Relaxed structures: Fd-3m LaMg2(111) on P63/mmc Hf(0001)

1 cell of LaMg2(111) on 4 of Hf(0001), with [1-10] along [11-20]; the film is strained by +2.8% and +2.8% in the plane and −2.1% along its normal. The learned potential PET-MAD placed the film on the substrate, for up to three pairs of terminations. DFT then relaxed up to 6 Å on each side of the interface, with the rest of the substrate held and the rest of the film rigid, and the same atoms of each slab alone.

The interface (20 Hf, 6 La and 12 Mg atoms), relaxed in r2SCAN+rVV10:
38
Lattice="6.3655 0 0 -3.1827 5.5126 0 0 0 38.4" pbc="T T F"
Hf 1.588 0.919 6.73
Hf 4.771 0.919 6.73
Hf -0.003 3.675 6.73
Hf 3.179 3.675 6.73
Hf -0.001 1.836 9.151
Hf 3.182 1.836 9.151
Hf -1.592 4.593 9.151
Hf 1.591 4.593 9.151
Hf 1.591 0.919 11.713
Hf 4.774 0.919 11.713
Hf 0 3.675 11.713
Hf 3.183 3.675 11.713
Hf -0.001 1.836 14.246
Hf 3.184 1.836 14.249
Hf 1.591 4.594 14.246
Hf -1.59 4.592 14.262
Hf 1.595 0.913 16.68
Hf 4.782 0.913 16.678
Hf 0.006 3.67 16.679
Hf 3.189 3.672 16.68
Mg 0.038 1.856 19.224
Mg 3.151 1.852 19.224
Mg 1.592 4.546 19.224
La -1.589 4.589 20.615
Mg 4.777 0.913 21.611
La 1.601 2.745 22.301
Mg -1.588 2.749 24.043
Mg 0.007 5.503 24.039
Mg 3.186 5.505 24.036
La 1.597 2.747 25.851
Mg -1.587 4.59 26.515
La 4.778 0.911 27.177
Mg 1.596 0.919 28.975
Mg 0.011 3.661 28.969
Mg 3.18 3.66 28.972
La 4.782 0.912 30.724
Mg 1.59 2.745 31.539
La -1.597 4.58 31.833

The strained slab of Fd-3m LaMg2(111) alone (6 La and 12 Mg atoms), relaxed in r2SCAN+rVV10:
18
Lattice="6.3655 0 0 -3.1827 5.5126 0 0 0 25.92" pbc="T T F"
Mg -0.013 1.83 6.592
Mg 3.184 1.826 6.597
Mg 1.582 4.594 6.593
La -1.596 4.585 8.411
Mg 4.772 0.912 9.016
La 1.601 2.742 9.521
Mg 4.779 2.747 11.472
Mg 0.008 5.501 11.468
Mg 3.186 5.502 11.465
La 1.598 2.745 13.28
Mg -1.586 4.588 13.944
La 4.779 0.909 14.606
Mg 1.597 0.916 16.404
Mg 0.011 3.659 16.398
Mg 3.18 3.658 16.401
La 4.782 0.909 18.153
Mg 1.591 2.743 18.968
La -1.596 4.577 19.263

The interface (20 Hf, 6 La and 12 Mg atoms), relaxed in r2SCAN+rVV10:
38
Lattice="6.3655 0 0 -3.1827 5.5126 0 0 0 38.4" pbc="T T F"
Hf 1.588 0.919 6.698
Hf 4.771 0.919 6.698
Hf -0.003 3.675 6.698
Hf 3.179 3.675 6.698
Hf -0.001 1.836 9.119
Hf 3.182 1.836 9.119
Hf -1.592 4.593 9.119
Hf 1.591 4.593 9.119
Hf 1.591 0.919 11.681
Hf 4.774 0.919 11.681
Hf 0 3.675 11.681
Hf 3.183 3.675 11.681
Hf 0.019 1.81 14.21
Hf 3.208 1.823 14.236
Hf -1.633 4.618 14.216
Hf 1.625 4.592 14.21
Hf -0.033 3.695 16.481
Hf 1.648 0.942 16.716
Hf 4.84 0.881 16.692
Hf 3.192 3.615 16.716
La 0.373 3.458 19.287
Mg -2.834 5.311 19.395
La 3.514 1.647 19.799
Mg 0.405 1.565 22.057
Mg -1.242 4.394 22.058
Mg 2.03 4.382 22.055
La 3.606 1.595 23.784
Mg 0.408 3.443 24.507
La -2.775 5.277 25.169
Mg -1.181 2.519 26.981
Mg 1.998 2.52 26.978
Mg 0.407 5.278 26.985
La -2.781 5.28 28.858
Mg 3.587 1.6 29.408
La 0.395 3.438 30.085
Mg 1.991 0.682 31.792
Mg 5.17 0.682 31.797
Mg 3.582 3.436 31.792

The strained slab of Fd-3m LaMg2(111) alone (6 La and 12 Mg atoms), relaxed in r2SCAN+rVV10:
18
Lattice="6.3655 0 0 -3.1827 5.5126 0 0 0 25.92" pbc="T T F"
La 0.453 3.415 6.609
Mg -2.76 5.269 6.942
La 3.599 1.598 7.704
Mg 0.429 1.573 9.501
Mg -1.172 4.353 9.494
Mg 2.035 4.357 9.5
La 3.629 1.581 11.325
Mg 0.432 3.428 11.97
La -2.751 5.261 12.633
Mg -1.157 2.503 14.444
Mg 2.022 2.505 14.441
Mg 0.431 5.262 14.448
La -2.757 5.264 16.322
Mg 3.611 1.585 16.872
La 0.419 3.422 17.548
Mg 2.015 0.667 19.256
Mg 5.194 0.666 19.261
Mg 3.606 3.42 19.255
